Relaxed structures from a DFT study of gaseous HfF2(OH); name: difluoro(hydroxo)hafnium

They can include metastable forms and fragments. An ion may have rearranged or come apart. Learned potentials proposed many of the starting structures.

The neutral form of HfF2(OH) (2 F, 1 H, 1 Hf and 1 O atoms, doublet), relaxed in ωB97X-D3(BJ):
5
pbc="F F F"
Hf 0.51 -0.121 -0.216
F 1.088 -1.944 -0.391
F 1.681 1.288 -0.788
O -1.211 0.286 0.517
H -2.068 0.491 0.877

The cation of HfF2(OH) (2 F, 1 H, 1 Hf and 1 O atoms, charge +1, singlet), relaxed in ωB97X-D3(BJ):
5
pbc="F F F"
Hf 0.336 -0.147 -0.656
F 0.786 -1.908 -0.26
F 1.792 0.981 -0.396
O -1.131 0.41 0.326
H -1.783 0.663 0.987

The anion of HfF2(OH) (2 F, 1 H, 1 Hf and 1 O atoms, charge -1, singlet), relaxed in ωB97X-D3(BJ):
5
pbc="F F F"
Hf 0.453 -0.127 -0.13
F 0.803 -1.724 -1.2
F 1.965 0.974 0.432
O -1.394 0.582 0.04
H -1.827 0.296 0.858
